Relaxed structures from a DFT study of Si on Ti's site in Ti (P63/mmc)

They can include metastable forms and reference structures, such as a clean host or a free molecule. Learned potentials proposed many of the starting structures, and made any amorphous part.

A periodic cell (SiTi95), relaxed in PBEsol:
96
Lattice="11.6032 0 0 -5.8016 10.0487 0 0 0 13.7671" pbc="T T T"
Si 0.003 1.676 1.142
Ti 2.838 1.704 1.144
Ti 5.808 1.686 1.142
Ti 8.78 1.707 1.141
Ti -1.44 4.116 1.142
Ti 1.443 4.108 1.142
Ti 4.355 4.191 1.143
Ti 7.254 4.189 1.142
Ti -2.906 6.699 1.143
Ti 0.005 6.685 1.143
Ti 2.911 6.696 1.143
Ti 5.805 6.698 1.142
Ti -1.459 9.218 1.142
Ti 1.465 9.222 1.143
Ti -4.41 9.261 1.141
Ti 4.414 9.256 1.143
Ti 4.337 0.837 3.42
Ti 7.279 0.841 3.419
Ti 1.398 0.872 3.396
Ti 10.212 0.869 3.396
Ti 0.001 3.288 3.397
Ti 5.803 3.361 3.441
Ti -1.438 5.847 3.42
Ti 1.443 5.84 3.419
Ti 4.363 5.86 3.442
Ti 7.247 5.856 3.442
Ti -2.91 8.398 3.42
Ti 0.004 8.373 3.425
Ti 2.914 8.393 3.419
Ti 2.946 3.376 3.457
Ti 8.662 3.373 3.456
Ti 5.808 8.325 3.456
Ti 0.004 1.677 5.725
Ti 2.902 1.669 5.714
Ti 5.807 1.673 5.713
Ti 8.714 1.669 5.714
Ti -1.441 4.189 5.714
Ti 1.445 4.184 5.715
Ti 4.356 4.191 5.745
Ti 7.253 4.189 5.745
Ti -2.895 6.705 5.712
Ti 0.004 6.695 5.727
Ti 2.899 6.703 5.713
Ti 5.806 6.697 5.745
Ti -4.346 9.223 5.715
Ti -1.45 9.213 5.728
Ti 1.457 9.216 5.727
Ti 4.352 9.218 5.713
Ti 1.469 0.833 8.025
Ti 4.361 0.845 8.025
Ti 7.252 0.847 8.025
Ti 10.144 0.827 8.025
Ti 2.882 3.337 8.026
Ti 5.803 3.341 8.025
Ti 8.727 3.337 8.026
Ti 0 3.369 8.025
Ti -1.457 5.865 8.025
Ti 1.463 5.861 8.026
Ti 4.345 5.87 8.025
Ti 7.266 5.867 8.026
Ti -2.902 8.369 8.026
Ti 0.005 8.374 8.025
Ti 2.908 8.368 8.025
Ti 5.806 8.399 8.026
Ti 0.004 1.676 10.326
Ti 2.902 1.668 10.338
Ti 5.806 1.673 10.34
Ti 8.714 1.668 10.337
Ti -1.441 4.189 10.337
Ti 1.445 4.184 10.339
Ti 4.356 4.191 10.306
Ti 7.252 4.188 10.306
Ti -2.895 6.704 10.339
Ti 0.004 6.695 10.325
Ti 2.899 6.702 10.34
Ti 5.806 6.696 10.307
Ti -4.346 9.223 10.338
Ti -1.45 9.213 10.325
Ti 1.457 9.216 10.325
Ti 4.351 9.217 10.337
Ti 4.335 0.838 12.632
Ti 7.279 0.839 12.631
Ti 2.947 3.374 12.596
Ti 5.803 3.363 12.609
Ti 8.663 3.374 12.595
Ti -1.438 5.847 12.632
Ti 1.443 5.84 12.632
Ti 4.363 5.859 12.609
Ti 7.248 5.857 12.61
Ti 5.806 8.326 12.596
Ti -2.91 8.396 12.631
Ti 0.005 8.374 12.626
Ti 2.914 8.394 12.631
Ti 1.401 0.876 12.655
Ti 10.214 0.866 12.654
Ti -0.002 3.287 12.655
